Relaxed structures: R-3m CaCN2(01-12) on Fm-3m Mg2Si(110)

3 cells of CaCN2(01-12) on 2 of Mg2Si(110), with [20-2-1] along [001]; the film is strained by −0.5% and −4.0% in the plane and +3.2% along its normal. The learned potential PET-MAD placed the film on the substrate, for up to three pairs of terminations. DFT then relaxed up to 6 Å on each side of the interface, with the rest of the substrate held and the rest of the film rigid, and the same atoms of each slab alone.

The interface (21 C, 21 Ca, 40 Mg, 42 N and 20 Si atoms), relaxed in r2SCAN+rVV10:
144
Lattice="0 6.3218 0 -8.9404 0 0 0 0 56" pbc="T T F"
Si -6.707 3.16 7.174
Si -2.237 3.16 7.174
Mg -4.471 1.705 7.289
Mg -0.001 1.705 7.289
Mg -4.471 4.61 7.294
Mg -0.001 4.61 7.294
Si -8.939 0.001 9.391
Si -4.469 0.001 9.391
Mg -6.704 1.607 9.412
Mg -2.234 1.607 9.412
Mg -6.704 4.716 9.413
Mg -2.233 4.716 9.413
Mg -4.47 1.58 11.665
Mg 0 1.58 11.665
Si -6.705 3.161 11.665
Si -2.235 3.161 11.665
Mg -4.47 4.741 11.665
Mg 0 4.741 11.665
Si -4.47 0 13.9
Si 0 0 13.9
Mg -6.705 1.58 13.9
Mg -2.235 1.58 13.9
Mg -6.705 4.741 13.9
Mg -2.235 4.741 13.9
Mg -4.47 1.58 16.135
Mg 0 1.58 16.135
Si -6.705 3.161 16.135
Si -2.235 3.161 16.135
Mg -4.47 4.741 16.135
Mg 0 4.741 16.135
Si -4.47 0 18.37
Si 0 0 18.37
Mg -6.705 1.58 18.37
Mg -2.235 1.58 18.37
Mg -6.705 4.741 18.37
Mg -2.235 4.741 18.37
Mg -4.47 1.58 20.605
Mg 0 1.58 20.605
Si -6.705 3.161 20.605
Si -2.235 3.161 20.605
Mg -4.47 4.741 20.605
Mg 0 4.741 20.605
Mg -6.698 1.576 22.828
Mg -2.244 4.732 22.834
Si -8.939 6.314 22.815
Si -4.464 6.32 22.835
Mg -2.238 1.561 22.866
Mg -6.688 4.753 22.861
Mg -4.548 1.505 25.122
Mg -8.88 1.59 25.062
Si -6.69 3.162 25.112
Mg -4.387 4.727 25.121
Mg -0.062 4.777 25.057
Si -2.232 3.129 25.153
Mg -2.293 1.286 27.047
Mg -6.726 5.003 26.966
Si -8.905 0.09 27.265
Si -4.466 6.2 27.417
Mg -6.716 1.644 27.463
Mg -1.983 4.691 27.483
N -7.139 2.091 29.498
N -1.426 4.202 29.497
Ca -0.614 1.908 30.136
C -6.6 2.959 30.186
C -0.784 5.028 30.157
Ca -6.662 6.141 30.323
Ca -3.694 4.136 30.359
C -3.655 0.95 30.702
N -2.897 1.927 30.692
N -4.391 6.318 30.739
N -0.154 5.84 30.818
N -6.072 3.828 30.856
N -0.42 2.19 32.549
N -6.58 0.125 32.742
N -3.447 4.247 32.764
Ca -2.818 2.018 33.207
C -8.779 3.057 33.196
Ca -8.863 6.214 33.239
C -5.895 0.99 33.277
Ca -5.826 4.17 33.266
C -2.853 5.163 33.311
N -5.205 1.854 33.807
N -8.202 3.929 33.837
N -2.253 6.085 33.853
N -8.534 0.282 35.641
N -2.573 2.39 35.641
N -5.553 4.497 35.641
Ca -1.982 0.132 36.223
C -7.943 1.186 36.223
Ca -4.963 2.239 36.223
C -1.982 3.293 36.223
Ca -7.943 4.346 36.223
C -4.963 5.401 36.223
N -7.353 2.09 36.806
N -1.393 4.197 36.806
N -4.373 6.304 36.806
N -1.776 0.357 38.654
N -4.756 2.464 38.654
N -7.736 4.571 38.654
Ca -4.165 0.206 39.236
C -1.185 1.26 39.236
Ca -7.145 2.313 39.236
C -4.165 3.368 39.236
Ca -1.185 4.421 39.236
C -7.145 5.475 39.236
N -6.555 0.057 39.819
N -0.595 2.164 39.819
N -3.575 4.271 39.819
N -3.958 0.431 41.667
N -6.939 2.538 41.667
N -0.978 4.646 41.667
Ca -6.348 0.28 42.249
C -3.367 1.335 42.249
Ca -0.387 2.388 42.249
C -6.348 3.442 42.249
Ca -3.367 4.495 42.249
C -0.387 5.549 42.249
N -8.738 0.131 42.832
N -2.778 2.238 42.832
N -5.758 4.346 42.832
N -6.087 0.684 44.639
N -0.127 2.791 44.639
N -3.107 4.899 44.639
C -5.467 1.562 45.222
C -8.447 3.669 45.222
C -2.487 5.776 45.222
Ca -8.441 0.514 45.256
Ca -2.481 2.622 45.256
Ca -5.461 4.729 45.256
N -1.867 0.331 45.809
N -4.847 2.438 45.809
N -7.827 4.546 45.809
N -8.213 0.841 47.706
N -2.253 2.948 47.706
N -5.233 5.055 47.706
Ca -1.649 0.64 48.169
C -7.567 1.756 48.234
Ca -4.629 2.748 48.169
C -1.607 3.863 48.234
Ca -7.609 4.855 48.169
C -4.587 5.97 48.234
N -3.952 0.546 48.752
N -6.932 2.653 48.752
N -0.972 4.761 48.752

The strained slab of R-3m CaCN2(01-12) alone (21 C, 21 Ca and 42 N atoms), relaxed in r2SCAN+rVV10:
84
Lattice="0 6.3218 0 -8.9404 0 0 0 0 33.6" pbc="T T F"
N -7.356 1.914 7.319
N -1.396 4.022 7.319
N -4.377 6.129 7.321
C -3.739 0.708 7.836
C -6.719 2.815 7.835
C -0.759 4.922 7.835
Ca -0.716 1.823 7.875
Ca -3.696 3.93 7.875
Ca -6.676 6.037 7.875
N -3.09 1.626 8.354
N -6.07 3.733 8.355
N -0.11 5.84 8.355
N -6.464 0.015 10.234
N -0.503 2.122 10.233
N -3.483 4.229 10.234
C -5.842 0.895 10.82
Ca -2.867 1.942 10.789
C -8.822 3.002 10.82
Ca -5.847 4.049 10.789
C -2.862 5.109 10.82
Ca -8.827 6.156 10.789
N -5.221 1.775 11.404
N -8.201 3.882 11.404
N -2.241 5.989 11.404
N -8.529 0.218 13.206
N -2.569 2.325 13.206
N -5.549 4.432 13.206
Ca -1.978 0.067 13.787
C -7.938 1.121 13.788
Ca -4.958 2.174 13.787
C -1.978 3.228 13.788
Ca -7.938 4.281 13.787
C -4.958 5.336 13.788
N -7.348 2.025 14.37
N -1.388 4.132 14.37
N -4.368 6.239 14.37
N -1.772 0.292 16.219
N -4.752 2.399 16.219
N -7.732 4.506 16.219
Ca -4.16 0.141 16.8
C -1.181 1.195 16.801
Ca -7.141 2.248 16.8
C -4.161 3.303 16.801
Ca -1.18 4.356 16.8
C -7.141 5.41 16.801
N -0.591 2.099 17.383
N -3.571 4.206 17.383
N -6.551 6.313 17.383
N -3.954 0.366 19.232
N -6.934 2.473 19.232
N -0.974 4.581 19.232
Ca -6.343 0.215 19.813
C -3.363 1.27 19.814
Ca -0.383 2.323 19.813
C -6.343 3.377 19.814
Ca -3.363 4.43 19.813
C -0.383 5.484 19.814
N -8.733 0.066 20.396
N -2.773 2.173 20.396
N -5.753 4.281 20.396
N -6.083 0.619 22.203
N -0.123 2.727 22.203
N -3.103 4.834 22.203
Ca -8.437 0.449 22.821
C -5.462 1.497 22.787
Ca -2.477 2.557 22.821
C -8.443 3.604 22.787
Ca -5.457 4.664 22.821
C -2.482 5.711 22.787
N -1.862 0.266 23.374
N -4.843 2.374 23.374
N -7.823 4.481 23.374
N -8.209 0.776 25.27
N -2.248 2.883 25.27
N -5.229 4.99 25.27
Ca -1.645 0.576 25.734
Ca -4.625 2.683 25.734
Ca -7.605 4.79 25.734
C -7.563 1.691 25.799
C -1.603 3.798 25.799
C -4.583 5.905 25.799
N -3.948 0.481 26.317
N -6.928 2.588 26.317
N -0.968 4.696 26.317
